Relaxed surfaces of TlIn3O8FH5 (Pmn21)

Miller indices refer to the conventional cell with roughly a = 3.3 Å, b = 23.8 Å, c = 4.6 Å. A slab's termination, or an adsorbate's site, needn't be the most stable one. Unless it was free, the lattice is the bulk crystal's, which may come from another functional.

A (010) slab (2 F, 10 H, 6 In, 16 O and 2 Tl atoms), relaxed in r2SCAN+rVV10:
36
Lattice="3.3183 0 0 0 4.6228 0 0 0 36.3369" pbc="T T F"
F 1.659 0.917 7.221
H 0 3.959 7.272
O 0 3.479 8.116
In 1.659 2.283 8.691
H 0 0.277 8.95
O 0 1.062 9.571
O 1.659 3.332 10.658
H 1.659 2.495 11.24
In 0 0.003 11.509
O 1.659 1.187 12.126
O 0 3.499 13.326
In 1.659 2.306 13.941
H 0 0.174 14.195
O 0 1.031 14.75
O 1.659 3.251 15.953
H 1.659 2.437 16.582
Tl 0 4.596 16.837
O 1.659 1.237 17.507
O 0 3.548 18.83
Tl 1.659 2.284 19.5
H 0 0.126 19.755
O 0 0.94 20.384
O 1.659 3.343 21.587
H 1.659 2.485 22.142
In 0 4.617 22.396
O 1.659 1.188 23.011
O 0 3.498 24.211
In 1.659 2.314 24.828
H 0 0.184 25.097
O 0 1.021 25.679
O 1.659 3.373 26.766
H 1.659 2.589 27.387
In 0 4.594 27.646
O 1.659 1.168 28.221
H 1.659 1.648 29.065
F 0 3.229 29.116

A (010) slab (4 F, 20 H, 12 In, 32 O and 4 Tl atoms), relaxed in r2SCAN+rVV10 with the first 38 atoms held:
72
Lattice="3.3183 0 0 0 4.6228 0 0 0 59.7503" pbc="T T F"
O 1.659 1.232 17.518
O 0 3.543 18.819
Tl 1.659 2.307 19.476
H 0 0.151 19.728
O 0 0.963 20.34
O 1.659 3.361 21.544
H 1.659 2.513 22.095
In 0 0.018 22.346
O 1.659 1.199 22.952
O 0 3.506 24.145
In 1.659 2.332 24.759
H 0 0.193 24.989
O 0 1.027 25.565
O 1.659 3.342 26.719
H 1.659 2.566 27.359
In 0 0 27.515
O 1.659 1.172 28.1
H 1.659 1.291 29.089
F 0 3.417 29.137
F 1.659 1.105 30.613
H 0 3.602 30.661
O 0 3.483 31.65
In 1.659 2.311 32.235
H 0 0.255 32.391
O 0 1.031 33.032
O 1.659 3.338 34.186
H 1.659 2.504 34.762
In 0 0.02 34.991
O 1.659 1.194 35.605
O 0 3.511 36.798
In 1.659 2.33 37.405
H 0 0.202 37.655
O 0 1.049 38.206
O 1.659 3.275 39.411
H 1.659 2.462 40.022
Tl 0 4.618 40.274
O 1.659 1.232 40.931
O 0 3.543 42.233
F 1.659 0.909 7.215
H 0 3.95 7.265
O 0 3.472 8.109
In 1.659 2.274 8.685
H 0 0.27 8.944
O 0 1.053 9.566
O 1.659 3.324 10.653
H 1.659 2.487 11.235
In 0 4.617 11.504
O 1.659 1.179 12.121
O 0 3.494 13.322
In 1.659 2.3 13.937
H 0 0.169 14.192
O 0 1.026 14.746
O 1.659 3.245 15.95
H 1.659 2.434 16.58
Tl 0 4.597 16.833
Tl 1.659 2.285 42.917
H 0 0.122 43.17
O 0 0.934 43.8
O 1.659 3.338 45.005
H 1.659 2.48 45.559
In 0 4.611 45.814
O 1.659 1.182 46.429
O 0 3.491 47.629
In 1.659 2.306 48.246
H 0 0.175 48.515
O 0 1.012 49.098
O 1.659 3.364 50.184
H 1.659 2.581 50.806
In 0 4.586 51.065
O 1.659 1.16 51.641
H 1.659 1.638 52.485
F 0 3.221 52.535
